Relaxed crystal structures

Ca3PN (Pm-3m), relaxed in r2SCAN:
{"group": "Pm-3m", "cell": {"a": 4.699}, "sites": [["Ca", "3c", 0, 0.5, 0.5], ["P", "1a", 0, 0, 0], ["N", "1b", 0.5, 0.5, 0.5]]}

MgZn2GaN3 (R3m), relaxed in r2SCAN:
{"group": "R3m", "cell": {"a": 3.321, "c": 25.73}, "sites": [["N", "3a", 0, 0, 0], ["Zn", "3a", 0, 0, 0.706], ["N", "3a", 0, 0, 0.7832], ["Ga", "3a", 0, 0, 0.1368], ["N", "3a", 0, 0, 0.2156], ["Zn", "3a", 0, 0, 0.8854], ["Mg", "3a", 0, 0, 0.2985]]}

Zn2BeN2 (P63/mmc), relaxed in r2SCAN:
{"group": "P6_3/mmc", "cell": {"a": 3.06, "c": 12.307}, "sites": [["Be", "2b", 0, 0, 0.25], ["Zn", "4f", "1/3", "2/3", 0.0852], ["N", "2a", 0, 0, 0], ["N", "2c", "1/3", "2/3", 0.25]]}

LiZn3PN4 (P-43m), relaxed in r2SCAN:
{"group": "P-43m", "cell": {"a": 4.464}, "sites": [["P", "1a", 0, 0, 0], ["Li", "1b", 0.5, 0.5, 0.5], ["Zn", "3c", 0, 0.5, 0.5], ["N", "4e", 0.2197, 0.2197, 0.2197]]}

Zn3CrN4 (P-43m), relaxed in r2SCAN:
{"group": "P-43m", "cell": {"a": 4.479}, "sites": [["Cr", "1a", 0, 0, 0], ["Zn", "3c", 0, 0.5, 0.5], ["N", "4e", 0.2254, 0.2254, 0.2254]]}

MgZn2GaN3 (R3m), relaxed in r2SCAN:
{"group": "R3m", "cell": {"a": 3.264, "c": 25.336}, "sites": [["Mg", "3a", 0, 0, 0], ["N", "3a", 0, 0, 0.7135], ["Zn", "3a", 0, 0, 0.4113], ["N", "3a", 0, 0, 0.4996], ["Zn", "3a", 0, 0, 0.82], ["Ga", "3a", 0, 0, 0.5758], ["N", "3a", 0, 0, 0.2725]]}

LiZnGaN2 (P63mc), relaxed in r2SCAN:
{"group": "P6_3mc", "cell": {"a": 3.299, "c": 11.563}, "sites": [["N", "2a", 0, 0, 0], ["Ga", "2b", "1/3", "2/3", 0.0655], ["N", "2b", "1/3", "2/3", 0.2323], ["Zn", "2a", 0, 0, 0.2555], ["Li", "2b", "1/3", "2/3", 0.4071]]}

MgZn2GaN3 (P63mc), relaxed in r2SCAN:
{"group": "P6_3mc", "cell": {"a": 3.315, "c": 17.243}, "sites": [["N", "2b", "1/3", "2/3", 0], ["Zn", "2a", 0, 0, 0.0569], ["N", "2a", 0, 0, 0.1733], ["Ga", "2b", "1/3", "2/3", 0.2022], ["N", "2b", "1/3", "2/3", 0.3214], ["Zn", "2a", 0, 0, 0.322], ["Mg", "2b", "1/3", "2/3", 0.4458]]}

MgZn2GaN3 (Cm), relaxed in r2SCAN:
{"group": "Cm", "cell": {"a": 17.388, "b": 3.298, "c": 5.766, "beta": 96.33}, "sites": [["Mg", "2a", 0, 0, 0], ["Mg", "2a", 0.4921, 0, 0.5128], ["Zn", "2a", 0.109, 0, 0.7001], ["Zn", "2a", 0.6042, 0, 0.2232], ["Zn", "2a", 0.7262, 0, 0.9209], ["Zn", "2a", 0.8681, 0, 0.284], ["Ga", "2a", 0.2473, 0, 0.4131], ["Ga", "2a", 0.3514, 0, 0.7985], ["N", "2a", 0.0465, 0, 0.3601], ["N", "2a", 0.2292, 0, 0.7373], ["N", "2a", 0.3686, 0, 0.4713], ["N", "2a", 0.5546, 0, 0.8546], ["N", "2a", 0.7188, 0, 0.2555], ["N", "2a", 0.8814, 0, 0.9534]]}
